Relaxed surfaces of GeSiCa4 (Pmc21)

Miller indices refer to the conventional cell with roughly a = 4.8 Å, b = 9.0 Å, c = 7.6 Å. A slab's termination, or an adsorbate's site, needn't be the most stable one. Unless it was free, the lattice is the bulk crystal's, which may come from another functional.

A (010) slab with NH2 added as an adsorbate (16 Ca, 4 Ge, 2 H, 1 N and 4 Si atoms, net moment 0.6 μB), relaxed in r2SCAN with the first 12 atoms held:
27
Lattice="4.8241 7.6363 0 -4.8241 7.6363 0 0 0 22.7313" pbc="T T F"
Ca 0 4.105 6.459
Ca 0 11.741 6.459
Ca -2.412 8.584 7.044
Ca 2.412 8.584 7.044
Si -2.412 5.655 7.168
Si 2.412 5.655 7.168
Ge 0 1.907 8.603
Ge 0 9.544 8.603
Ca 0 6.509 8.674
Ca 0 14.145 8.674
Ca -2.412 11.421 9.404
Ca 2.412 11.421 9.404
Ca -2.412 7.672 10.74
Ca 2.412 7.604 10.845
Ca -0.074 2.677 11.619
Ge -0.044 5.742 11.591
Ca 0.074 10.309 11.62
Ge 0.042 13.377 11.591
Si -2.413 9.644 12.875
Ca 2.411 4.887 13.138
Si 2.413 9.294 13.233
Ca -2.415 4.862 13.361
Ca -4.491 7.779 13.867
Ca -0.338 7.776 13.867
N -2.415 6.653 14.981
H -2.416 7.592 15.393
H -2.416 6.061 15.817

A (010) slab with NH2 added as an adsorbate (16 Ca, 4 Ge, 2 H, 1 N and 4 Si atoms, net moment 0.7 μB), relaxed in r2SCAN with the first 12 atoms held:
27
Lattice="4.8241 7.6363 0 -4.8241 7.6363 0 0 0 22.7313" pbc="T T F"
Ca 0 4.105 6.459
Ca 0 11.741 6.459
Ca -2.412 8.584 7.044
Ca 2.412 8.584 7.044
Si -2.412 5.655 7.168
Si 2.412 5.655 7.168
Ge 0 1.907 8.603
Ge 0 9.544 8.603
Ca 0 6.509 8.674
Ca 0 14.145 8.674
Ca -2.412 11.421 9.404
Ca 2.412 11.421 9.404
Ca -2.346 7.521 10.884
Ca 2.347 7.52 10.884
Ge 0 5.559 11.411
Ca 0 2.525 11.521
Ca 0 10.373 11.753
Ge 0 13.398 11.799
Si -2.414 9.395 13.137
Si 2.414 9.395 13.136
Ca -2.072 4.765 13.432
Ca 2.071 4.765 13.433
Ca 0 0.266 13.935
Ca 0 7.616 13.867
H 0 4.452 15.012
N 0.002 5.477 14.956
H 0.003 5.714 15.953

A (010) slab (16 Ca, 4 Ge and 4 Si atoms), relaxed in r2SCAN with the first 12 atoms held:
24
Lattice="4.8241 7.6363 0 -4.8241 7.6363 0 0 0 22.7313" pbc="T T F"
Ca 0 4.105 6.459
Ca 0 11.741 6.459
Ca -2.412 8.584 7.044
Ca 2.412 8.584 7.044
Si -2.412 5.655 7.168
Si 2.412 5.655 7.168
Ge 0 1.907 8.603
Ge 0 9.544 8.603
Ca 0 6.509 8.674
Ca 0 14.145 8.674
Ca -2.412 11.421 9.404
Ca 2.412 11.421 9.404
Ca -2.413 7.591 10.851
Ca 2.412 7.587 10.854
Ca 0 2.681 11.562
Ge 0 5.723 11.64
Ca 0 10.318 11.562
Ge -0.002 13.359 11.639
Si -2.413 9.464 13.09
Si 2.412 9.466 13.086
Ca -2.414 4.763 13.201
Ca 2.412 4.757 13.209
Ca -0.002 0.284 13.795
Ca 0.001 7.922 13.795
